Relaxed surfaces of Sc4SiSe3 (I4/mmm)

Miller indices refer to the conventional cell with roughly a = 5.4 Å, c = 10.8 Å. A slab's termination, or an adsorbate's site, needn't be the most stable one. Unless it was free, the lattice is the bulk crystal's, which may come from another functional.

A (001) slab (12 Sc, 9 Se and 3 Si atoms), relaxed in PBEsol with the first 8 atoms held:
24
Lattice="5.3852 0 0 0 5.3852 0 0 0 28.5659" pbc="T T F"
Sc 2.693 2.693 12.875
Se 2.693 0 12.978
Se 0 2.693 12.978
Sc 0 0 13.08
Si 0 0 15.691
Sc 2.693 0 15.691
Sc 0 2.693 15.691
Se 2.693 2.693 15.691
Se 2.693 0 7.353
Se 0 2.693 7.353
Sc 0 0 7.794
Sc 2.693 2.693 7.763
Sc 2.693 0 10.196
Sc 0 2.693 10.196
Si 2.693 2.693 10.29
Se 0 0 10.377
Sc 0 0 18.356
Se 2.693 0 18.364
Se 0 2.693 18.364
Sc 2.693 2.693 18.514
Sc 2.693 0 20.976
Sc 0 2.693 20.976
Se 0 0 21.184
Si 2.693 2.693 21.201
